Relaxed crystal structures

AgCd2GaSe2S2 (Cm), relaxed in r2SCAN+rVV10:
{"group": "Cm", "cell": {"a": 14.988, "b": 4.046, "c": 7.223, "beta": 115.86}, "sites": [["Ag", "2a", 0, 0, 0], ["Cd", "2a", 0.2117, 0, 0.882], ["Cd", "2a", 0.7344, 0, 0.4397], ["Ga", "2a", 0.4801, 0, 0.4591], ["Se", "2a", 0.3009, 0, 0.2993], ["Se", "2a", 0.8032, 0, 0.8294], ["S", "2a", 0.024, 0, 0.6654], ["S", "2a", 0.5487, 0, 0.2384]]}

Cd2AuGaSe2S2 (Cm), relaxed in r2SCAN+rVV10:
{"group": "Cm", "cell": {"a": 14.454, "b": 4.054, "c": 7.066, "beta": 111.88}, "sites": [["Au", "2a", 0, 0, 0], ["Cd", "2a", 0.1942, 0, 0.9455], ["Cd", "2a", 0.7115, 0, 0.4931], ["Ga", "2a", 0.4594, 0, 0.4734], ["Se", "2a", 0.2827, 0, 0.3516], ["Se", "2a", 0.7889, 0, 0.8796], ["S", "2a", 0.0114, 0, 0.6688], ["S", "2a", 0.532, 0, 0.2395]]}

Cd2AuInSe2S2 (Cm), relaxed in r2SCAN+rVV10:
{"group": "Cm", "cell": {"a": 15.275, "b": 4.248, "c": 7.367, "beta": 117.77}, "sites": [["Au", "2a", 0, 0, 0], ["Cd", "2a", 0.2288, 0, 0.7831], ["Cd", "2a", 0.7521, 0, 0.3355], ["In", "2a", 0.498, 0, 0.39], ["Se", "2a", 0.3047, 0, 0.196], ["Se", "2a", 0.8106, 0, 0.7249], ["S", "2a", 0.0404, 0, 0.6052], ["S", "2a", 0.5624, 0, 0.1372]]}

AgCd2InSe2S2 (Cm), relaxed in r2SCAN+rVV10:
{"group": "Cm", "cell": {"a": 15.413, "b": 4.193, "c": 7.314, "beta": 117.24}, "sites": [["Ag", "2a", 0, 0, 0], ["Cd", "2a", 0.2264, 0, 0.8794], ["Cd", "2a", 0.7364, 0, 0.4209], ["In", "2a", 0.4892, 0, 0.4651], ["Se", "2a", 0.2992, 0, 0.2911], ["Se", "2a", 0.8059, 0, 0.8138], ["S", "2a", 0.039, 0, 0.6901], ["S", "2a", 0.5536, 0, 0.2166]]}

AgCd2AlSe2S2 (Cm), relaxed in r2SCAN+rVV10:
{"group": "Cm", "cell": {"a": 14.951, "b": 4.023, "c": 7.223, "beta": 115.61}, "sites": [["Ag", "2a", 0, 0, 0], ["Cd", "2a", 0.2143, 0, 0.8893], ["Cd", "2a", 0.7341, 0, 0.4377], ["Al", "2a", 0.4833, 0, 0.4649], ["Se", "2a", 0.3048, 0, 0.3035], ["Se", "2a", 0.8038, 0, 0.8271], ["S", "2a", 0.0258, 0, 0.6634], ["S", "2a", 0.5489, 0, 0.2416]]}

AgCd2ScSe2S2 (Cm), relaxed in r2SCAN+rVV10:
{"group": "Cm", "cell": {"a": 15.023, "b": 4.292, "c": 7.207, "beta": 116.45}, "sites": [["Ag", "2a", 0, 0, 0], ["Cd", "2a", 0.2338, 0, 0.8846], ["Cd", "2a", 0.7419, 0, 0.3979], ["Sc", "2a", 0.5087, 0, 0.4834], ["Se", "2a", 0.3146, 0, 0.2958], ["Se", "2a", 0.8027, 0, 0.7949], ["S", "2a", 0.0431, 0, 0.683], ["S", "2a", 0.5553, 0, 0.2048]]}

Cd2AuGaSe4 (I-42m), relaxed in r2SCAN+rVV10:
{"group": "I-42m", "cell": {"a": 5.996, "c": 11.654}, "sites": [["Au", "2a", 0, 0, 0], ["Cd", "4d", 0, 0.5, 0.25], ["Ga", "2b", 0, 0, 0.5], ["Se", "8i", 0.2359, 0.2359, 0.3838]]}
